Relaxed surfaces of Hf5N8Sc2Li2 (P-3m1)

Miller indices refer to the conventional cell with roughly a = 3.2 Å, c = 21.1 Å. A slab's termination, or an adsorbate's site, needn't be the most stable one. Unless it was free, the lattice is the bulk crystal's, which may come from another functional.

A (01-15) slab (25 Hf, 10 Li, 40 N and 10 Sc atoms), relaxed in r2SCAN:
85
Lattice="3.2013 0 0 -1.6007 25.2462 0 0 0 25.7522" pbc="T T F"
Li 1.601 10.052 7.202
N 0 11.239 7.72
Hf 1.601 12.652 7.987
N 0 14.291 7.958
N 0 17.439 8.119
Hf 1.601 15.887 8.192
Sc 1.601 19.027 8.286
N 0 20.654 8.26
N 0 23.742 8.339
Sc 0 0.123 8.444
N 1.601 1.75 8.401
N 1.601 4.866 8.411
Hf 1.601 22.182 8.408
Hf 0 3.281 8.559
Hf 0 6.45 8.627
N 1.601 7.973 8.571
Li 0 9.263 8.773
Li 0 11.356 9.78
N 1.601 12.614 10.066
Hf 0 14.191 10.277
N 1.601 15.746 10.32
Hf 0 17.337 10.413
N 1.601 18.938 10.47
Sc 0 20.519 10.548
N 1.601 22.137 10.507
N 0 0.052 10.612
Hf 0 23.74 10.616
Sc 1.601 1.634 10.7
N 0 3.243 10.663
Hf 1.601 4.843 10.752
N 0 6.471 10.75
Hf 1.601 8.108 10.782
N 0 9.58 10.908
Li 1.601 10.82 11.266
Li 1.601 12.905 12.142
N 0 14.115 12.493
Hf 1.601 15.656 12.553
N 0 17.268 12.711
Hf 1.601 18.877 12.747
N 0 20.451 12.751
Sc 1.601 22.054 12.813
N 0 23.662 12.832
Hf 0 0 12.876
N 1.601 1.584 12.92
Sc 0 3.192 12.939
N 1.601 4.795 13.001
Hf 0 6.369 13.005
N 1.601 7.978 13.041
Hf 0 9.591 13.199
N 1.601 11.131 13.259
Li 0 12.341 13.61
Li 0 14.426 14.486
N 1.601 15.666 14.844
Hf 0 17.139 14.97
N 1.601 18.775 15.002
Hf 0 20.403 15
Hf 1.601 1.506 15.137
N 1.601 22.004 15.089
Sc 0 23.613 15.052
N 1.601 25.194 15.14
N 0 3.11 15.245
Sc 1.601 4.727 15.205
N 0 6.309 15.282
Hf 1.601 7.909 15.339
N 0 9.501 15.432
Hf 1.601 11.055 15.475
N 0 12.632 15.686
Li 1.601 13.891 15.972
Li 1.601 15.983 16.98
Hf 1.601 18.796 17.125
N 0 17.273 17.181
Hf 1.601 21.966 17.193
Hf 0 3.065 17.344
N 0 20.38 17.342
Sc 1.601 25.123 17.308
N 1.601 1.504 17.414
N 0 23.496 17.351
N 1.601 4.592 17.492
Sc 0 6.219 17.466
N 1.601 7.807 17.633
Hf 0 9.359 17.561
N 1.601 10.955 17.794
Hf 0 12.594 17.765
N 1.601 14.008 18.032
Li 0 15.194 18.55
